Relaxed structures from a DFT study of these cases:
- HfCl4 adsorbed on a full inhibitor layer of trimethoxy(propyl)silane (bound by Si(nPr)(OMe)3 → SiC6H15O3* + ½ H2; 1.9 per nm²) on bare Ru(0001)
- the reaction [C6H15O3Si]* + HfCl4 → Cl* + [C6H15O3Si]HfCl3* at a full inhibitor layer of trimethoxy(propyl)silane (bound by Si(nPr)(OMe)3 → SiC6H15O3* + ½ H2; 1.9 per nm²) on bare Ru(0001)
- the reaction HfCl4 → HfCl3* + Cl* at a full inhibitor layer of trimethoxy(propyl)silane (bound by Si(nPr)(OMe)3 → SiC6H15O3* + ½ H2; 1.9 per nm²) on bare Ru(0001)
- HfCl4 adsorbed on a full inhibitor layer of trimethoxy(propyl)silane (bound by Si(nPr)(OMe)3 → SiC6H15O3* + ½ H2; 1.9 per nm²), less one molecule per cell, on bare Ru(0001)
- the reaction HfCl4 → HfCl3* + Cl* at a full inhibitor layer of trimethoxy(propyl)silane (bound by Si(nPr)(OMe)3 → SiC6H15O3* + ½ H2; 1.9 per nm²), less one molecule per cell, on bare Ru(0001)

They can include metastable forms and reference structures, such as a clean host or a free molecule. Learned potentials proposed many of the starting structures, and made any amorphous part.

A slab (C18Cl4H45HfO9Ru100Si3), relaxed in r2SCAN+rVV10 with the first 50 atoms held:
180
Lattice="13.485 0 0 -6.7425 11.6784 0 0 0 27.5" pbc="T T F"
Ru 0 1.557 6
Ru 2.697 1.557 6
Ru 5.394 1.557 6
Ru 8.091 1.557 6
Ru 10.788 1.557 6
Ru -1.349 3.893 6
Ru 1.348 3.893 6
Ru 4.045 3.893 6
Ru 6.742 3.893 6
Ru 9.439 3.893 6
Ru -2.697 6.229 6
Ru 0 6.229 6
Ru 2.697 6.229 6
Ru 5.394 6.229 6
Ru 8.091 6.229 6
Ru -4.046 8.564 6
Ru -1.349 8.564 6
Ru 1.348 8.564 6
Ru 4.045 8.564 6
Ru 6.742 8.564 6
Ru -5.394 10.9 6
Ru -2.697 10.9 6
Ru 0 10.9 6
Ru 2.697 10.9 6
Ru 5.394 10.9 6
Ru 1.348 0.779 8.126
Ru 4.045 0.779 8.126
Ru 6.742 0.779 8.126
Ru 9.439 0.779 8.126
Ru 12.136 0.779 8.126
Ru 0 3.114 8.126
Ru 2.697 3.114 8.126
Ru 5.394 3.114 8.126
Ru 8.091 3.114 8.126
Ru 10.788 3.114 8.126
Ru -1.349 5.45 8.126
Ru 1.348 5.45 8.126
Ru 4.045 5.45 8.126
Ru 6.742 5.45 8.126
Ru 9.439 5.45 8.126
Ru -2.697 7.786 8.126
Ru 0 7.786 8.126
Ru 2.697 7.786 8.126
Ru 5.394 7.786 8.126
Ru 8.091 7.786 8.126
Ru -4.046 10.121 8.126
Ru -1.349 10.121 8.126
Ru 1.348 10.121 8.126
Ru 4.045 10.121 8.126
Ru 6.742 10.121 8.126
Ru -0.002 1.553 10.248
Ru 2.691 1.556 10.242
Ru 5.403 1.555 10.248
Ru 4.043 3.894 10.243
Ru -2.693 6.225 10.244
Ru 5.393 6.229 10.247
Ru 4.043 8.563 10.245
Ru 6.745 8.561 10.248
Ru 5.39 10.905 10.249
Ru 8.091 1.555 10.251
Ru 10.788 1.556 10.254
Ru -1.348 3.893 10.253
Ru 1.345 3.898 10.26
Ru 6.74 3.892 10.258
Ru 9.441 3.897 10.251
Ru 0 6.222 10.261
Ru 2.698 6.227 10.257
Ru 8.091 6.24 10.255
Ru -4.057 8.567 10.268
Ru -1.349 8.57 10.254
Ru 1.345 8.56 10.26
Ru -5.391 10.896 10.271
Ru -2.697 10.899 10.254
Ru 0.006 10.909 10.258
Ru 2.691 10.902 10.265
Ru 1.349 0.785 12.281
Ru 4.014 0.802 12.274
Ru 9.459 0.803 12.35
Ru 12.137 0.769 12.272
Ru 0.001 3.085 12.332
Ru 2.731 3.096 12.273
Ru 5.366 3.131 12.293
Ru 8.098 3.139 12.284
Ru 10.768 3.12 12.282
Ru 4.071 5.446 12.294
Ru 6.744 5.425 12.312
Ru 9.434 5.415 12.282
Ru 1.393 5.461 12.347
Ru -2.688 7.794 12.28
Ru -0.005 7.796 12.285
Ru 2.737 7.783 12.283
Ru 5.352 7.78 12.282
Ru -1.347 10.109 12.279
Ru 1.362 10.082 12.347
Ru 4.056 10.105 12.27
Ru 6.703 10.129 12.329
Ru 6.709 0.797 12.359
Ru -1.373 5.466 12.368
Ru 8.072 7.757 12.368
Ru -4.021 10.133 12.351
C 6.38 0.563 14.496
C -1.423 5.649 14.541
H 7.111 5.567 14.46
C 8.129 7.492 14.537
H -0.978 11.321 14.549
O 9.379 0.796 14.621
O 0.023 3.115 14.595
O 1.4 5.462 14.644
H -0.48 7.608 14.575
H -2.229 7.672 14.55
O 1.412 10.105 14.603
H 12.313 0.101 14.684
H 0.867 1.255 14.709
H 4.862 2.103 14.674
H 9.165 7.177 14.733
O 6.61 10.014 14.654
O -4.154 10.063 14.726
H 3.269 0.322 14.768
H 11.034 1.96 14.934
H 7.132 3.24 14.909
H -2.36 5.178 14.873
H 3.162 9.026 14.917
H 3.218 6.339 15.017
C -1.378 7.11 14.994
Si 7.997 0.005 15.117
H 1.981 2.572 15.106
Si 0.006 4.704 15.134
C 7.166 6.465 15.125
Si 7.971 9.196 15.095
C 0.953 2.217 15.228
H 3.199 4.579 15.215
H 6.145 6.857 15.162
H 1.64 8.162 15.217
C 5.678 1.676 15.283
H 9.498 2.753 15.329
C 2.154 9.117 15.336
C 10.05 1.811 15.387
C 2.632 5.497 15.391
C 5.806 10.947 15.363
C -3.633 11.174 15.468
C 6.57 2.811 15.75
H 4.87 10.48 15.672
H -2.675 10.881 15.904
H 5.181 1.247 16.167
H 5.965 3.613 16.173
H 6.359 11.394 16.207
H 0.711 2.106 16.286
H -4.321 11.488 16.256
H 10.142 1.481 16.423
H 8.568 5.439 16.418
H 2.213 9.396 16.39
H 7.283 2.485 16.514
H 2.411 5.619 16.452
C 7.609 5.963 16.496
C -1.389 7.36 16.503
O 8.205 0.02 16.743
H -1.423 8.432 16.717
O 0.219 4.565 16.76
H -3.686 8.62 16.837
O 7.861 9.387 16.833
H 6.884 5.281 16.937
H -2.259 6.886 16.967
H -0.496 6.949 16.979
H -1.087 2.995 17.221
H 7.728 6.795 17.19
Cl 5.024 8.214 17.213
H -0.105 10.415 17.259
C -4.399 9.035 17.546
C -0.765 3.973 17.599
H -1.645 4.618 17.685
C 0.496 11.235 17.67
H 6.567 0.37 17.962
H -3.996 9.933 18.011
Hf 6.236 9.997 18.238
H -4.63 8.288 18.302
Cl 0.896 0.271 18.462
H -0.329 3.83 18.587
H 1.019 10.872 18.556
Cl 4.298 11.263 18.599
Cl 6.764 8.955 20.232

A slab (C18Cl4H45HfO9Ru100Si3), relaxed in r2SCAN+rVV10 with the first 50 atoms held:
180
Lattice="13.485 0 0 -6.7425 11.6784 0 0 0 27.5" pbc="T T F"
Ru 0 1.557 6
Ru 2.697 1.557 6
Ru 5.394 1.557 6
Ru 8.091 1.557 6
Ru 10.788 1.557 6
Ru -1.349 3.893 6
Ru 1.348 3.893 6
Ru 4.045 3.893 6
Ru 6.742 3.893 6
Ru 9.439 3.893 6
Ru -2.697 6.229 6
Ru 0 6.229 6
Ru 2.697 6.229 6
Ru 5.394 6.229 6
Ru 8.091 6.229 6
Ru -4.046 8.564 6
Ru -1.349 8.564 6
Ru 1.348 8.564 6
Ru 4.045 8.564 6
Ru 6.742 8.564 6
Ru -5.394 10.9 6
Ru -2.697 10.9 6
Ru 0 10.9 6
Ru 2.697 10.9 6
Ru 5.394 10.9 6
Ru 1.348 0.779 8.126
Ru 4.045 0.779 8.126
Ru 6.742 0.779 8.126
Ru 9.439 0.779 8.126
Ru 12.136 0.779 8.126
Ru 0 3.114 8.126
Ru 2.697 3.114 8.126
Ru 5.394 3.114 8.126
Ru 8.091 3.114 8.126
Ru 10.788 3.114 8.126
Ru -1.349 5.45 8.126
Ru 1.348 5.45 8.126
Ru 4.045 5.45 8.126
Ru 6.742 5.45 8.126
Ru 9.439 5.45 8.126
Ru -2.697 7.786 8.126
Ru 0 7.786 8.126
Ru 2.697 7.786 8.126
Ru 5.394 7.786 8.126
Ru 8.091 7.786 8.126
Ru -4.046 10.121 8.126
Ru -1.349 10.121 8.126
Ru 1.348 10.121 8.126
Ru 4.045 10.121 8.126
Ru 6.742 10.121 8.126
Ru -0.002 1.555 10.248
Ru 2.695 1.56 10.241
Ru 5.403 1.553 10.249
Ru 10.789 1.56 10.249
Ru 4.046 3.892 10.248
Ru -2.693 6.228 10.245
Ru 4.039 8.56 10.247
Ru 6.744 8.563 10.232
Ru 5.391 10.906 10.241
Ru 8.091 1.556 10.253
Ru -1.348 3.896 10.252
Ru 1.348 3.896 10.26
Ru 6.742 3.895 10.26
Ru 9.442 3.895 10.256
Ru 0 6.218 10.265
Ru 2.699 6.23 10.259
Ru 5.399 6.225 10.252
Ru 8.088 6.247 10.263
Ru -4.065 8.564 10.274
Ru -1.354 8.568 10.253
Ru 1.348 8.559 10.265
Ru -5.389 10.896 10.254
Ru -2.697 10.896 10.255
Ru 0.007 10.906 10.251
Ru 2.69 10.902 10.263
Ru 12.152 0.743 12.271
Ru 1.344 0.772 12.282
Ru 4.016 0.798 12.275
Ru 6.726 0.793 12.347
Ru 9.471 0.797 12.342
Ru -0.002 3.082 12.324
Ru 2.728 3.087 12.274
Ru 5.366 3.127 12.305
Ru 8.1 3.14 12.29
Ru 10.762 3.134 12.285
Ru 1.402 5.444 12.345
Ru 6.746 5.435 12.317
Ru 9.439 5.418 12.283
Ru 4.081 5.454 12.297
Ru -2.696 7.803 12.277
Ru -0.01 7.789 12.295
Ru 2.744 7.78 12.284
Ru 5.376 7.784 12.285
Ru -1.352 10.107 12.274
Ru 1.356 10.086 12.342
Ru 4.077 10.11 12.27
Ru 6.724 10.143 12.273
Ru -1.367 5.474 12.378
Ru 8.058 7.796 12.414
Ru -4.04 10.134 12.357
H -0.225 7.612 14.388
C 6.48 0.668 14.497
H 5.184 2.419 14.545
O -0.083 3.069 14.546
C -1.297 5.712 14.547
O 9.433 0.742 14.575
O 1.465 5.332 14.624
H 7.42 5.587 14.551
H -4.084 7.341 14.597
C 8.315 7.57 14.591
O 1.367 10.09 14.602
H -0.962 11.5 14.583
H 3.306 0.438 14.694
H 0.405 1.078 14.711
H -1.937 7.778 14.737
O -4.191 10.205 14.722
H 5.277 10.376 14.706
H 3.138 9.038 14.831
H 7.596 3.211 14.857
H -2.267 5.358 14.918
H 3.376 6.007 14.945
H 11.399 1.119 15.014
C -1.058 7.16 14.986
H 5.452 8.622 14.973
Si 8.048 0.003 15.121
H 10.31 2.521 15.146
Si 0.041 4.633 15.128
H 1.655 8.131 15.146
C 5.907 1.896 15.209
H 3.168 4.256 15.169
C 10.412 1.449 15.349
C 0.54 1.998 15.292
C 2.71 5.235 15.342
C 7.588 6.407 15.28
C 2.145 9.094 15.285
H 1.608 2.19 15.421
C -3.497 11.273 15.392
Si -5.221 9.153 15.463
C 5.492 9.604 15.451
H 6.592 6.705 15.619
H -2.489 10.937 15.64
C 6.936 2.903 15.684
O 6.812 9.838 15.991
H 5.295 1.582 16.069
H 6.446 3.804 16.053
H 9.338 5.418 16.081
H 0.062 1.894 16.264
H 2.223 9.338 16.347
H 4.787 9.651 16.276
H -4.03 11.58 16.291
H 10.275 1.232 16.409
H 2.529 5.388 16.406
C 8.397 5.842 16.446
H 7.566 2.503 16.484
C -0.682 7.387 16.452
O 0.277 4.452 16.737
H 0.276 6.928 16.701
H -0.603 8.456 16.669
H -2.759 8.822 16.746
O 1.553 11.671 16.738
H 7.858 5.063 16.984
H -1.433 6.95 17.114
O -4.758 9.184 17.112
H -1.674 3.799 17.151
H 8.629 6.624 17.171
H -0.056 10.522 17.414
C -3.416 9.012 17.592
C -0.722 4.012 17.651
C 0.558 11.381 17.708
H 6.646 0.565 17.86
Cl 5.945 7.725 18.099
H -3.113 9.921 18.112
Cl 1.337 0.381 18.192
H -0.377 3.107 18.156
H -3.394 8.167 18.279
Hf 6.967 9.898 18.292
H -0.891 4.79 18.397
Cl 4.884 10.987 18.601
H 1.06 11.146 18.646
Cl 7.967 9.372 20.339

A slab (C18H45O9Ru100Si3), relaxed in r2SCAN+rVV10 with the first 50 atoms held:
175
Lattice="13.485 0 0 -6.7425 11.6784 0 0 0 27.5" pbc="T T F"
Ru 0 1.557 6
Ru 2.697 1.557 6
Ru 5.394 1.557 6
Ru 8.091 1.557 6
Ru 10.788 1.557 6
Ru -1.349 3.893 6
Ru 1.348 3.893 6
Ru 4.045 3.893 6
Ru 6.742 3.893 6
Ru 9.439 3.893 6
Ru -2.697 6.229 6
Ru 0 6.229 6
Ru 2.697 6.229 6
Ru 5.394 6.229 6
Ru 8.091 6.229 6
Ru -4.046 8.564 6
Ru -1.349 8.564 6
Ru 1.348 8.564 6
Ru 4.045 8.564 6
Ru 6.742 8.564 6
Ru -5.394 10.9 6
Ru -2.697 10.9 6
Ru 0 10.9 6
Ru 2.697 10.9 6
Ru 5.394 10.9 6
Ru 1.348 0.779 8.126
Ru 4.045 0.779 8.126
Ru 6.742 0.779 8.126
Ru 9.439 0.779 8.126
Ru 12.136 0.779 8.126
Ru 0 3.114 8.126
Ru 2.697 3.114 8.126
Ru 5.394 3.114 8.126
Ru 8.091 3.114 8.126
Ru 10.788 3.114 8.126
Ru -1.349 5.45 8.126
Ru 1.348 5.45 8.126
Ru 4.045 5.45 8.126
Ru 6.742 5.45 8.126
Ru 9.439 5.45 8.126
Ru -2.697 7.786 8.126
Ru 0 7.786 8.126
Ru 2.697 7.786 8.126
Ru 5.394 7.786 8.126
Ru 8.091 7.786 8.126
Ru -4.046 10.121 8.126
Ru -1.349 10.121 8.126
Ru 1.348 10.121 8.126
Ru 4.045 10.121 8.126
Ru 6.742 10.121 8.126
Ru -0.001 1.553 10.249
Ru 2.691 1.558 10.246
Ru 5.4 1.554 10.25
Ru 4.043 3.893 10.249
Ru -2.695 6.225 10.243
Ru 5.39 6.228 10.242
Ru -1.349 8.57 10.246
Ru 4.043 8.564 10.25
Ru 5.391 10.906 10.249
Ru 8.089 1.554 10.256
Ru 10.789 1.558 10.254
Ru -1.347 3.893 10.25
Ru 1.346 3.898 10.263
Ru 6.74 3.891 10.259
Ru 9.44 3.897 10.252
Ru -0.001 6.224 10.254
Ru 2.696 6.228 10.257
Ru 8.09 6.241 10.257
Ru -4.055 8.567 10.27
Ru 1.347 8.559 10.255
Ru 6.75 8.563 10.257
Ru -5.391 10.895 10.268
Ru -2.695 10.9 10.25
Ru 0.003 10.907 10.254
Ru 2.692 10.901 10.263
Ru 1.355 0.793 12.281
Ru 4.016 0.801 12.278
Ru 9.469 0.798 12.345
Ru 12.135 0.778 12.269
Ru -0.003 3.085 12.337
Ru 2.723 3.092 12.282
Ru 5.361 3.128 12.307
Ru 8.106 3.143 12.287
Ru 10.768 3.12 12.278
Ru 4.059 5.448 12.29
Ru 6.734 5.421 12.301
Ru 9.424 5.421 12.285
Ru 1.38 5.465 12.345
Ru -2.686 7.792 12.286
Ru -0.006 7.801 12.274
Ru 2.73 7.785 12.283
Ru 5.348 7.782 12.283
Ru -4.019 10.138 12.349
Ru -1.346 10.106 12.273
Ru 1.346 10.083 12.34
Ru 4.054 10.111 12.273
Ru 6.702 10.138 12.339
Ru 6.721 0.802 12.357
Ru -1.378 5.466 12.354
Ru 8.075 7.755 12.374
C 6.494 0.759 14.524
C -1.528 5.617 14.521
H 6.732 5.774 14.506
H -2.491 7.567 14.453
O 9.451 0.744 14.619
H 5.352 2.621 14.555
O -0.076 3.135 14.618
O 1.332 5.485 14.647
H 5.82 7.269 14.645
C 7.974 7.556 14.562
O -4.115 10.081 14.65
O 1.351 10.114 14.602
O 6.687 10.149 14.62
H -1.008 11.652 14.642
H -0.757 7.638 14.697
H 3.365 0.322 14.784
H 7.79 3.254 14.841
H -2.435 5.058 14.798
H 2.91 8.772 14.832
H 4.727 10.719 14.758
H 0.419 1.164 14.868
H 8.883 7.019 14.871
H 3.204 6.236 14.988
C 6.739 6.772 15.006
C -1.65 7.062 14.991
Si 8.04 0.022 15.114
H 11.338 1.404 15.057
H 10.075 2.646 15.142
Si -0.07 4.731 15.124
Si 8.002 9.272 15.147
C 6.031 2.043 15.222
H 1.748 2.296 15.192
H 3.065 4.487 15.232
C 0.674 2.129 15.319
H 1.303 8.185 15.311
C 1.973 9.047 15.332
C 10.311 1.601 15.374
C 2.563 5.446 15.389
C 5.491 10.271 15.402
C -3.524 11.127 15.431
C 7.145 2.965 15.686
H 5.146 9.291 15.739
H -2.556 10.783 15.803
H 5.393 1.791 16.084
H 6.742 3.886 16.107
H 5.683 10.91 16.266
H -4.173 11.395 16.268
H 10.185 1.402 16.44
H 0.409 2.134 16.378
H 7.771 2.49 16.449
H 2.355 5.605 16.448
H 2.169 9.359 16.359
C 6.596 6.516 16.508
C -1.903 7.264 16.484
H 5.726 5.885 16.714
H -2.096 8.316 16.708
O 0.138 4.642 16.763
H -2.769 6.681 16.811
O 7.87 9.56 16.77
O 1.511 11.638 16.754
H 7.481 6.009 16.902
H -1.653 3.586 17.038
H -1.039 6.944 17.071
H 6.471 7.453 17.056
H -0.003 10.264 17.199
C -0.865 4.097 17.604
H -4.578 7.949 17.587
C 0.454 11.184 17.585
H 6.415 0.266 17.675
C -4.798 9.002 17.778
H -3.85 9.546 17.858
H -1.332 4.89 18.193
H -0.407 3.377 18.287
H 0.86 10.977 18.575
H 8.161 9.082 18.731

A slab (C18H45O9Ru100Si3), relaxed in r2SCAN+rVV10 with the first 50 atoms held:
175
Lattice="13.485 0 0 -6.7425 11.6784 0 0 0 27.5" pbc="T T F"
Ru 0 1.557 6
Ru 2.697 1.557 6
Ru 5.394 1.557 6
Ru 8.091 1.557 6
Ru 10.788 1.557 6
Ru -1.349 3.893 6
Ru 1.348 3.893 6
Ru 4.045 3.893 6
Ru 6.742 3.893 6
Ru 9.439 3.893 6
Ru -2.697 6.229 6
Ru 0 6.229 6
Ru 2.697 6.229 6
Ru 5.394 6.229 6
Ru 8.091 6.229 6
Ru -4.046 8.564 6
Ru -1.349 8.564 6
Ru 1.348 8.564 6
Ru 4.045 8.564 6
Ru 6.742 8.564 6
Ru -5.394 10.9 6
Ru -2.697 10.9 6
Ru 0 10.9 6
Ru 2.697 10.9 6
Ru 5.394 10.9 6
Ru 1.348 0.779 8.126
Ru 4.045 0.779 8.126
Ru 6.742 0.779 8.126
Ru 9.439 0.779 8.126
Ru 12.136 0.779 8.126
Ru 0 3.114 8.126
Ru 2.697 3.114 8.126
Ru 5.394 3.114 8.126
Ru 8.091 3.114 8.126
Ru 10.788 3.114 8.126
Ru -1.349 5.45 8.126
Ru 1.348 5.45 8.126
Ru 4.045 5.45 8.126
Ru 6.742 5.45 8.126
Ru 9.439 5.45 8.126
Ru -2.697 7.786 8.126
Ru 0 7.786 8.126
Ru 2.697 7.786 8.126
Ru 5.394 7.786 8.126
Ru 8.091 7.786 8.126
Ru -4.046 10.121 8.126
Ru -1.349 10.121 8.126
Ru 1.348 10.121 8.126
Ru 4.045 10.121 8.126
Ru 6.742 10.121 8.126
Ru 8.096 1.549 10.238
Ru 10.79 1.545 10.24
Ru 2.689 1.562 10.241
Ru 4.044 3.89 10.244
Ru -2.696 6.22 10.245
Ru 5.394 6.228 10.25
Ru -1.344 8.573 10.239
Ru 2.698 10.895 10.235
Ru 0.005 1.558 10.253
Ru 5.393 1.562 10.252
Ru -1.34 3.899 10.264
Ru 1.349 3.897 10.27
Ru 6.742 3.893 10.276
Ru 9.432 3.902 10.251
Ru -0.001 6.228 10.254
Ru 2.699 6.23 10.255
Ru 8.093 6.236 10.257
Ru -4.056 8.571 10.267
Ru 1.342 8.563 10.257
Ru 4.046 8.564 10.25
Ru 6.748 8.561 10.252
Ru -5.387 10.899 10.267
Ru -2.698 10.896 10.257
Ru 0.001 10.899 10.261
Ru 5.393 10.904 10.256
Ru 1.35 0.806 12.282
Ru 4.055 0.799 12.293
Ru 6.684 0.773 12.286
Ru 9.454 0.818 12.345
Ru 12.14 0.767 12.271
Ru 0.014 3.093 12.344
Ru 2.733 3.089 12.293
Ru 5.367 3.113 12.304
Ru 8.085 3.067 12.334
Ru 10.787 3.111 12.285
Ru 4.057 5.445 12.289
Ru 6.735 5.428 12.312
Ru 9.426 5.442 12.281
Ru -1.366 5.492 12.347
Ru 1.381 5.472 12.337
Ru -2.687 7.789 12.279
Ru 0.003 7.827 12.282
Ru 2.731 7.792 12.279
Ru 5.349 7.782 12.282
Ru -4.026 10.134 12.345
Ru -1.329 10.139 12.29
Ru 1.358 10.126 12.348
Ru 4.046 10.135 12.274
Ru 6.71 10.134 12.341
Ru 8.079 7.75 12.364
C 9.011 1.695 14.273
H 8.056 2.309 14.299
H 10.788 3.07 14.293
H 6.83 5.684 14.425
H -2.452 7.701 14.378
C -1.502 5.74 14.502
C 8.023 7.502 14.544
O -0.07 3.24 14.62
O 1.332 5.54 14.613
H -0.71 7.759 14.612
O -4.112 10.05 14.637
O 6.715 10.113 14.607
O 1.815 10.323 14.574
H 5.885 7.146 14.71
H -2.416 5.216 14.803
H 3.281 6.126 14.819
H 8.958 7 14.835
H 2.658 8.466 14.796
H 3.835 0.015 14.87
H -0.192 1.224 14.902
C -1.608 7.196 14.922
H 4.966 11.141 14.889
H 2.1 0.351 15.001
C 10.107 2.496 14.982
C 6.832 6.656 14.988
Si -0.081 4.824 15.141
Si 8.011 9.215 15.137
Si 8.505 0.191 15.23
C 2.561 5.494 15.349
C 1.971 9.124 15.344
H 4.876 9.418 15.294
H -0.914 10.441 15.327
C -3.855 11.319 15.262
H 8.994 4.291 15.39
H 2.959 4.475 15.377
H 1.007 8.622 15.439
C 5.504 10.312 15.354
H 10.8 1.811 15.479
C 0.072 2.11 15.484
O 6.973 0.434 15.761
H 1.107 2.016 15.82
C 9.531 3.52 15.954
C -0.572 11.027 16.193
H -0.594 2.209 16.346
H 2.383 9.361 16.325
H -3.8 11.192 16.347
H 2.398 5.88 16.358
C -1.868 7.443 16.406
H 5.746 10.541 16.391
C 6.778 6.27 16.467
O 2.774 11.623 16.512
H 8.807 3.049 16.625
H 10.304 4.003 16.558
H 5.967 5.559 16.65
H -2.074 8.5 16.594
H -2.729 6.86 16.742
H -1.438 11.432 16.715
O -0.047 4.781 16.782
H 7.713 5.798 16.782
O 7.88 9.486 16.761
H -0.03 10.364 16.878
H -1.011 7.136 17.008
H 6.611 7.149 17.094
H 1.659 3.669 17.288
H 8.889 7.868 17.597
C 0.817 4.199 17.74
C 9.485 0.601 17.762
H 10.221 1.411 17.789
C -4.802 8.926 17.778
H -3.846 9.454 17.859
H 8.497 1.019 17.977
H 0.253 3.492 18.354
H 1.214 4.982 18.391
H 2.995 11.555 18.54
H 8.151 9.021 18.726

A slab (C18Cl4H45HfO9Ru100Si3), relaxed in r2SCAN+rVV10 with the first 50 atoms held:
180
Lattice="13.485 0 0 -6.7425 11.6784 0 0 0 27.5" pbc="T T F"
Ru 0 1.557 6
Ru 2.697 1.557 6
Ru 5.394 1.557 6
Ru 8.091 1.557 6
Ru 10.788 1.557 6
Ru -1.349 3.893 6
Ru 1.348 3.893 6
Ru 4.045 3.893 6
Ru 6.742 3.893 6
Ru 9.439 3.893 6
Ru -2.697 6.229 6
Ru 0 6.229 6
Ru 2.697 6.229 6
Ru 5.394 6.229 6
Ru 8.091 6.229 6
Ru -4.046 8.564 6
Ru -1.349 8.564 6
Ru 1.348 8.564 6
Ru 4.045 8.564 6
Ru 6.742 8.564 6
Ru -5.394 10.9 6
Ru -2.697 10.9 6
Ru 0 10.9 6
Ru 2.697 10.9 6
Ru 5.394 10.9 6
Ru 1.348 0.779 8.126
Ru 4.045 0.779 8.126
Ru 6.742 0.779 8.126
Ru 9.439 0.779 8.126
Ru 12.136 0.779 8.126
Ru 0 3.114 8.126
Ru 2.697 3.114 8.126
Ru 5.394 3.114 8.126
Ru 8.091 3.114 8.126
Ru 10.788 3.114 8.126
Ru -1.349 5.45 8.126
Ru 1.348 5.45 8.126
Ru 4.045 5.45 8.126
Ru 6.742 5.45 8.126
Ru 9.439 5.45 8.126
Ru -2.697 7.786 8.126
Ru 0 7.786 8.126
Ru 2.697 7.786 8.126
Ru 5.394 7.786 8.126
Ru 8.091 7.786 8.126
Ru -4.046 10.121 8.126
Ru -1.349 10.121 8.126
Ru 1.348 10.121 8.126
Ru 4.045 10.121 8.126
Ru 6.742 10.121 8.126
Ru 2.694 1.549 10.225
Ru 0.011 1.552 10.245
Ru 8.109 1.552 10.238
Ru 1.343 3.903 10.239
Ru -2.688 6.223 10.247
Ru -0.002 6.229 10.246
Ru 5.398 6.228 10.244
Ru -1.345 8.56 10.244
Ru 4.042 8.568 10.226
Ru 6.746 8.57 10.249
Ru 0.015 10.888 10.249
Ru 2.702 10.902 10.249
Ru 10.793 1.546 10.25
Ru 5.381 1.581 10.257
Ru -1.347 3.901 10.268
Ru 4.036 3.898 10.272
Ru 6.733 3.898 10.278
Ru 9.434 3.893 10.254
Ru 2.686 6.214 10.259
Ru 8.09 6.24 10.254
Ru -4.052 8.572 10.269
Ru 1.346 8.573 10.271
Ru -5.39 10.89 10.274
Ru -2.699 10.893 10.262
Ru 5.396 10.904 10.256
Ru 1.346 0.803 12.281
Ru 4.043 0.782 12.297
Ru 6.728 0.768 12.25
Ru 12.139 0.757 12.275
Ru 0.001 3.099 12.335
Ru 2.642 3.081 12.349
Ru 8.088 3.086 12.29
Ru 10.779 3.121 12.283
Ru 9.436 5.443 12.263
Ru 1.347 5.471 12.306
Ru 6.768 5.464 12.295
Ru 8.116 7.75 12.34
Ru -2.672 7.786 12.275
Ru 0.031 7.781 12.285
Ru 2.68 7.792 12.272
Ru 5.38 7.806 12.251
Ru -1.332 10.119 12.292
Ru 1.389 10.129 12.348
Ru 4.044 10.139 12.269
Ru 6.721 10.122 12.343
Ru 9.453 0.832 12.372
Ru 5.393 3.139 12.361
Ru -1.342 5.469 12.381
Ru 4.016 5.525 12.367
Ru -4.046 10.129 12.354
Cl -1.207 11.611 14.223
H 10.222 3.395 14.322
C 8.944 1.609 14.363
H 7.928 2.062 14.394
H 6.558 6.137 14.422
H -2.01 7.708 14.419
C 8.327 7.411 14.49
O -0.264 2.962 14.582
C -1.5 5.597 14.556
O 6.657 9.867 14.622
O 1.651 10.38 14.625
Hf 3.108 3.907 14.68
H 8.078 5.29 14.69
H -4.091 7.23 14.699
H 5.43 8.186 14.655
H 4.6 9.772 14.717
O -4.184 10.067 14.686
H 2.827 0.432 14.796
H 12.492 1.031 14.754
Cl 5.509 3.272 14.828
H -2.516 5.242 14.791
Cl 3.939 6.213 14.808
H 1.648 8.348 14.829
H 0.768 1.22 14.945
H -0.369 7.409 14.894
C 9.921 2.589 15.038
C 7.524 6.196 14.97
C -1.389 7.035 15.056
Si 8.047 9.082 15.143
C 5.463 9.204 15.064
C -0.2 1.66 15.181
H 10.841 2.078 15.314
Si 8.897 0.096 15.411
Si -0.406 4.4 15.385
C 1.514 9.227 15.465
C -4.011 11.267 15.477
O 1.223 4.889 15.582
H 0.521 9.217 15.92
O 3.673 11.424 15.923
H 8.343 3.703 16.02
H -3.1 11.179 16.067
H -4.864 11.418 16.136
H 2.28 9.233 16.247
H 5.451 9.151 16.156
H -0.327 1.73 16.261
C 9.321 3.285 16.259
H 1.767 6.744 16.342
H 6.643 1.66 16.529
C 7.185 6.112 16.457
C -1.834 7.289 16.494
Cl 2.826 2.486 16.646
H 9.968 4.084 16.627
H -2.853 6.921 16.642
H 6.611 5.207 16.667
C 1.512 5.754 16.712
H -1.824 8.36 16.718
O 8.07 0.166 16.822
H 6.598 6.972 16.784
O 7.832 9.264 16.766
O -0.972 4.106 16.887
H 6.027 0.118 17.141
H 9.176 2.568 17.072
H 8.099 6.076 17.056
C 6.866 0.818 17.186
H -1.203 6.778 17.223
H 5.244 11.309 17.211
C 4.196 11.619 17.221
H 2.351 5.333 17.266
H 0.644 5.808 17.365
H 10.886 0.994 17.52
H -3.776 9.489 17.637
C -4.738 8.996 17.808
H 0.647 3.271 17.92
H -4.565 7.923 17.921
H 3.653 11.026 17.962
C -0.405 3.533 18.056
H 6.968 1.184 18.21
H -0.963 2.633 18.323
H -5.162 9.379 18.737
H -0.497 4.248 18.878
